Relaxed structures from a DFT study of CH2CNH adsorbed on Al-terminated RuAl(100)

They can include metastable forms and reference structures, such as a clean host or a free molecule. Learned potentials proposed many of the starting structures, and made any amorphous part.

A slab (Al48C2H3NRu36), relaxed in rev-vdW-DF2 with the first 48 atoms held:
90
Lattice="10.7907 0 0 -4.1503 9.9606 0 0 0 25" pbc="T T F"
Al 0 0 6
Al 4.15 0.83 6
Al 8.3 1.66 6
Al 1.66 2.49 6
Al 5.81 3.32 6
Al -0.83 4.15 6
Al 3.32 4.98 6
Al 7.471 5.81 6
Al 0.83 6.64 6
Al 4.98 7.471 6
Al -1.66 8.3 6
Al 2.49 9.131 6
Ru 2.075 0.415 7.496
Ru 6.225 1.245 7.496
Ru -0.415 2.075 7.496
Ru 3.735 2.905 7.496
Ru 7.886 3.735 7.496
Ru 1.245 4.565 7.496
Ru 5.395 5.395 7.496
Ru -1.245 6.225 7.496
Ru 2.905 7.056 7.496
Ru 7.055 7.886 7.496
Ru 0.415 8.716 7.496
Ru 4.565 9.546 7.496
Al 0 0 8.993
Al 4.15 0.83 8.993
Al 8.3 1.66 8.993
Al 1.66 2.49 8.993
Al 5.81 3.32 8.993
Al -0.83 4.15 8.993
Al 3.32 4.98 8.993
Al 7.471 5.81 8.993
Al 0.83 6.64 8.993
Al 4.98 7.471 8.993
Al -1.66 8.3 8.993
Al 2.49 9.131 8.993
Ru 2.075 0.415 10.489
Ru 6.225 1.245 10.489
Ru -0.415 2.075 10.489
Ru 3.735 2.905 10.489
Ru 7.886 3.735 10.489
Ru 1.245 4.565 10.489
Ru 5.395 5.395 10.489
Ru -1.245 6.225 10.489
Ru 2.905 7.056 10.489
Ru 7.055 7.886 10.489
Ru 0.415 8.716 10.489
Ru 4.565 9.546 10.489
Al 0.001 0.008 11.973
Al 4.163 0.795 11.978
Al 8.298 1.656 11.976
Al 1.624 2.487 11.977
Al 5.839 3.324 11.957
Al -0.818 4.15 11.97
Al 3.316 5.015 11.979
Al 7.458 5.81 11.969
Al 0.835 6.657 11.985
Al 4.969 7.466 11.978
Al -1.65 8.305 11.974
Al 2.487 9.114 11.988
Ru 3.731 2.904 13.385
Ru 2.098 0.442 13.521
Ru 7.906 3.74 13.506
Ru 1.274 4.561 13.521
Ru -1.252 6.231 13.523
Ru 7.05 7.884 13.518
Ru 4.566 9.546 13.528
Ru 6.198 1.234 13.557
Ru -0.409 2.078 13.556
Ru 5.363 5.383 13.562
Ru 2.909 7.027 13.58
Ru 0.412 8.738 13.58
Al 5.815 3.315 14.731
Al 0.028 0.004 14.785
Al 8.287 1.665 14.789
Al -0.798 4.16 14.79
Al 7.459 5.801 14.785
Al 0.822 6.628 14.793
Al 4.98 7.474 14.811
Al -1.673 8.326 14.789
Al 2.496 9.117 14.815
Al 1.662 2.495 14.923
Al 4.108 0.881 14.978
Al 3.308 4.902 15.007
C 2.878 2.773 16.555
N 3.8 1.802 16.684
C 3.056 4.102 17.05
H 2.138 4.647 17.307
H 4.558 2.006 17.355
H 3.894 4.299 17.741

A slab (Al48C2H3NRu36), relaxed in rev-vdW-DF2 with the first 48 atoms held:
90
Lattice="10.7907 0 0 -4.1503 9.9606 0 0 0 25" pbc="T T F"
Al 0 0 6
Al 4.15 0.83 6
Al 8.3 1.66 6
Al 1.66 2.49 6
Al 5.81 3.32 6
Al -0.83 4.15 6
Al 3.32 4.98 6
Al 7.471 5.81 6
Al 0.83 6.64 6
Al 4.98 7.471 6
Al -1.66 8.3 6
Al 2.49 9.131 6
Ru 2.075 0.415 7.496
Ru 6.225 1.245 7.496
Ru -0.415 2.075 7.496
Ru 3.735 2.905 7.496
Ru 7.886 3.735 7.496
Ru 1.245 4.565 7.496
Ru 5.395 5.395 7.496
Ru -1.245 6.225 7.496
Ru 2.905 7.056 7.496
Ru 7.055 7.886 7.496
Ru 0.415 8.716 7.496
Ru 4.565 9.546 7.496
Al 0 0 8.993
Al 4.15 0.83 8.993
Al 8.3 1.66 8.993
Al 1.66 2.49 8.993
Al 5.81 3.32 8.993
Al -0.83 4.15 8.993
Al 3.32 4.98 8.993
Al 7.471 5.81 8.993
Al 0.83 6.64 8.993
Al 4.98 7.471 8.993
Al -1.66 8.3 8.993
Al 2.49 9.131 8.993
Ru 2.075 0.415 10.489
Ru 6.225 1.245 10.489
Ru -0.415 2.075 10.489
Ru 3.735 2.905 10.489
Ru 7.886 3.735 10.489
Ru 1.245 4.565 10.489
Ru 5.395 5.395 10.489
Ru -1.245 6.225 10.489
Ru 2.905 7.056 10.489
Ru 7.055 7.886 10.489
Ru 0.415 8.716 10.489
Ru 4.565 9.546 10.489
Al 4.142 0.858 11.957
Al 8.3 1.647 11.978
Al 1.657 2.486 11.976
Al 5.814 3.308 11.97
Al -0.824 4.154 11.973
Al 3.315 4.992 11.97
Al 7.47 5.821 11.974
Al 0.841 6.606 11.977
Al 4.994 7.481 11.985
Al -1.697 8.299 11.978
Al 2.524 9.139 11.979
Al 6.626 9.951 11.988
Ru 0.416 8.711 13.385
Ru -0.415 2.075 13.528
Ru 3.732 2.926 13.506
Ru 7.886 3.729 13.518
Ru 5.403 5.391 13.523
Ru -1.23 6.256 13.52
Ru 2.89 7.079 13.521
Ru 2.075 0.385 13.557
Ru 6.226 1.21 13.562
Ru 1.245 4.571 13.555
Ru 7.077 7.891 13.581
Ru 4.536 9.538 13.581
Al 4.144 0.832 14.732
Al 10.775 -0.001 14.816
Al 8.304 1.661 14.812
Al 1.67 2.48 14.789
Al 5.806 3.305 14.785
Al -0.837 4.177 14.785
Al 3.317 5.013 14.79
Al 7.499 5.808 14.789
Al 4.971 7.458 14.794
Al 0.833 6.643 14.923
Al -1.594 8.281 14.98
Al 2.42 9.089 15.01
C 0.623 7.868 16.557
N -0.627 8.346 16.688
C 1.78 8.545 17.053
H 2.637 7.909 17.31
H -0.726 9.125 17.358
H 1.636 9.392 17.744

A slab (Al48C2H3NRu36), relaxed in rev-vdW-DF2 with the first 48 atoms held:
90
Lattice="10.7907 0 0 -4.1503 9.9606 0 0 0 25" pbc="T T F"
Al 0 0 6
Al 4.15 0.83 6
Al 8.3 1.66 6
Al 1.66 2.49 6
Al 5.81 3.32 6
Al -0.83 4.15 6
Al 3.32 4.98 6
Al 7.471 5.81 6
Al 0.83 6.64 6
Al 4.98 7.471 6
Al -1.66 8.3 6
Al 2.49 9.131 6
Ru 2.075 0.415 7.496
Ru 6.225 1.245 7.496
Ru -0.415 2.075 7.496
Ru 3.735 2.905 7.496
Ru 7.886 3.735 7.496
Ru 1.245 4.565 7.496
Ru 5.395 5.395 7.496
Ru -1.245 6.225 7.496
Ru 2.905 7.056 7.496
Ru 7.055 7.886 7.496
Ru 0.415 8.716 7.496
Ru 4.565 9.546 7.496
Al 0 0 8.993
Al 4.15 0.83 8.993
Al 8.3 1.66 8.993
Al 1.66 2.49 8.993
Al 5.81 3.32 8.993
Al -0.83 4.15 8.993
Al 3.32 4.98 8.993
Al 7.471 5.81 8.993
Al 0.83 6.64 8.993
Al 4.98 7.471 8.993
Al -1.66 8.3 8.993
Al 2.49 9.131 8.993
Ru 2.075 0.415 10.489
Ru 6.225 1.245 10.489
Ru -0.415 2.075 10.489
Ru 3.735 2.905 10.489
Ru 7.886 3.735 10.489
Ru 1.245 4.565 10.489
Ru 5.395 5.395 10.489
Ru -1.245 6.225 10.489
Ru 2.905 7.056 10.489
Ru 7.055 7.886 10.489
Ru 0.415 8.716 10.489
Ru 4.565 9.546 10.489
Al 4.146 0.842 11.97
Al 8.304 1.664 11.976
Al 1.66 2.503 11.978
Al 5.819 3.292 11.957
Al -0.815 4.16 11.988
Al 3.287 4.972 11.979
Al 7.508 5.812 11.978
Al 0.817 6.63 11.985
Al 4.97 7.505 11.977
Al -1.66 8.29 11.975
Al 2.495 9.119 11.97
Al 6.634 9.957 11.973
Ru 5.395 5.4 13.385
Ru 2.075 0.421 13.518
Ru 6.228 1.224 13.506
Ru -0.415 2.075 13.528
Ru 2.92 7.031 13.522
Ru 7.04 7.854 13.521
Ru 0.408 8.72 13.523
Ru 3.734 2.94 13.562
Ru 7.886 3.765 13.557
Ru 1.274 4.573 13.581
Ru -1.267 6.22 13.58
Ru 4.565 9.54 13.555
Al 5.817 3.319 14.732
Al 4.155 0.845 14.785
Al 8.291 1.67 14.789
Al 1.657 2.489 14.812
Al -0.815 4.151 14.815
Al 0.839 6.653 14.794
Al -1.689 8.302 14.789
Al 2.493 9.098 14.79
Al 6.647 9.933 14.785
Al 4.977 7.467 14.923
Al 3.391 5.022 15.01
Al 7.405 5.83 14.98
C 5.187 6.241 16.557
N 6.438 5.764 16.687
C 4.03 5.566 17.052
H 3.172 6.202 17.307
H 6.54 4.986 17.358
H 4.17 4.72 17.746

A slab (Al48C2H3NRu36), relaxed in rev-vdW-DF2 with the first 48 atoms held:
90
Lattice="10.7907 0 0 -4.1503 9.9606 0 0 0 25" pbc="T T F"
Al 0 0 6
Al 4.15 0.83 6
Al 8.3 1.66 6
Al 1.66 2.49 6
Al 5.81 3.32 6
Al -0.83 4.15 6
Al 3.32 4.98 6
Al 7.471 5.81 6
Al 0.83 6.64 6
Al 4.98 7.471 6
Al -1.66 8.3 6
Al 2.49 9.131 6
Ru 2.075 0.415 7.496
Ru 6.225 1.245 7.496
Ru -0.415 2.075 7.496
Ru 3.735 2.905 7.496
Ru 7.886 3.735 7.496
Ru 1.245 4.565 7.496
Ru 5.395 5.395 7.496
Ru -1.245 6.225 7.496
Ru 2.905 7.056 7.496
Ru 7.055 7.886 7.496
Ru 0.415 8.716 7.496
Ru 4.565 9.546 7.496
Al 0 0 8.993
Al 4.15 0.83 8.993
Al 8.3 1.66 8.993
Al 1.66 2.49 8.993
Al 5.81 3.32 8.993
Al -0.83 4.15 8.993
Al 3.32 4.98 8.993
Al 7.471 5.81 8.993
Al 0.83 6.64 8.993
Al 4.98 7.471 8.993
Al -1.66 8.3 8.993
Al 2.49 9.131 8.993
Ru 2.075 0.415 10.489
Ru 6.225 1.245 10.489
Ru -0.415 2.075 10.489
Ru 3.735 2.905 10.489
Ru 7.886 3.735 10.489
Ru 1.245 4.565 10.489
Ru 5.395 5.395 10.489
Ru -1.245 6.225 10.489
Ru 2.905 7.056 10.489
Ru 7.055 7.886 10.489
Ru 0.415 8.716 10.489
Ru 4.565 9.546 10.489
Al 4.16 0.845 11.979
Al 8.291 1.657 11.976
Al 1.66 2.499 11.971
Al 5.809 3.318 11.975
Al -0.831 4.162 11.976
Al 3.321 4.97 11.977
Al 7.473 5.815 11.976
Al 0.831 6.631 11.972
Al 4.991 7.474 11.977
Al -1.671 8.285 11.979
Al 2.499 9.133 11.97
Al 6.632 9.958 11.972
Ru 2.095 0.403 13.468
Ru -0.423 2.081 13.531
Ru 7.884 3.737 13.528
Ru 1.245 4.564 13.536
Ru 5.398 5.394 13.528
Ru 2.913 7.05 13.532
Ru 0.397 8.729 13.466
Ru 4.564 9.545 13.536
Ru 6.198 1.239 13.552
Ru 3.74 2.878 13.553
Ru -1.248 6.256 13.553
Ru 7.084 7.894 13.555
Al 0.037 0.008 14.785
Al 8.282 1.653 14.795
Al 1.666 2.452 14.78
Al 5.809 3.318 14.807
Al -0.832 4.171 14.795
Al 3.321 4.96 14.795
Al 7.475 5.816 14.807
Al 0.822 6.677 14.786
Al 5 7.477 14.795
Al 2.452 9.122 14.78
Al 4.125 0.791 15.01
Al -1.638 8.332 15.032
N 3.755 0.216 16.751
C -1.157 9.015 16.87
H 4.049 0.634 17.641
H -2.095 7.545 18.108
C -1.493 8.455 18.063
H -1.181 8.882 19.026

A slab (Al48C2H3NRu36), relaxed in rev-vdW-DF2 with the first 48 atoms held:
90
Lattice="10.7907 0 0 -4.1503 9.9606 0 0 0 25" pbc="T T F"
Al 0 0 6
Al 4.15 0.83 6
Al 8.3 1.66 6
Al 1.66 2.49 6
Al 5.81 3.32 6
Al -0.83 4.15 6
Al 3.32 4.98 6
Al 7.471 5.81 6
Al 0.83 6.64 6
Al 4.98 7.471 6
Al -1.66 8.3 6
Al 2.49 9.131 6
Ru 2.075 0.415 7.496
Ru 6.225 1.245 7.496
Ru -0.415 2.075 7.496
Ru 3.735 2.905 7.496
Ru 7.886 3.735 7.496
Ru 1.245 4.565 7.496
Ru 5.395 5.395 7.496
Ru -1.245 6.225 7.496
Ru 2.905 7.056 7.496
Ru 7.055 7.886 7.496
Ru 0.415 8.716 7.496
Ru 4.565 9.546 7.496
Al 0 0 8.993
Al 4.15 0.83 8.993
Al 8.3 1.66 8.993
Al 1.66 2.49 8.993
Al 5.81 3.32 8.993
Al -0.83 4.15 8.993
Al 3.32 4.98 8.993
Al 7.471 5.81 8.993
Al 0.83 6.64 8.993
Al 4.98 7.471 8.993
Al -1.66 8.3 8.993
Al 2.49 9.131 8.993
Ru 2.075 0.415 10.489
Ru 6.225 1.245 10.489
Ru -0.415 2.075 10.489
Ru 3.735 2.905 10.489
Ru 7.886 3.735 10.489
Ru 1.245 4.565 10.489
Ru 5.395 5.395 10.489
Ru -1.245 6.225 10.489
Ru 2.905 7.056 10.489
Ru 7.055 7.886 10.489
Ru 0.415 8.716 10.489
Ru 4.565 9.546 10.489
Al 5.809 3.338 11.95
Al 4.149 0.81 11.955
Al 8.306 1.654 11.956
Al 1.657 2.497 11.959
Al -0.826 4.157 11.961
Al 3.312 5.001 11.978
Al 7.475 5.815 11.962
Al 0.866 6.643 12.014
Al 4.944 7.467 12.003
Al -1.66 8.297 11.965
Al 2.492 9.112 11.977
Al 6.641 9.955 11.96
Ru 2.073 0.42 13.519
Ru 6.22 1.284 13.484
Ru -0.413 2.074 13.497
Ru 3.741 2.87 13.49
Ru 7.885 3.728 13.51
Ru 1.248 4.58 13.533
Ru 5.39 5.414 13.512
Ru -1.241 6.224 13.524
Ru 7.052 7.885 13.526
Ru 0.422 8.695 13.522
Ru 4.565 9.529 13.521
Ru 2.905 7.072 13.854
Al 10.784 0.008 14.78
Al 4.155 0.796 14.775
Al 8.312 1.648 14.771
Al 1.651 2.503 14.776
Al 5.808 3.354 14.773
Al -0.833 4.138 14.776
Al 3.351 4.856 14.776
Al 7.477 5.799 14.772
Al -1.661 8.306 14.773
Al 2.467 9.28 14.782
Al 0.681 6.583 15.027
Al 5.125 7.486 14.968
C 2.916 7.124 15.97
N 4.112 7.244 16.573
C 1.64 6.944 16.754
H 1.304 7.907 17.183
H 1.77 6.224 17.583
H 4.13 7.269 17.598
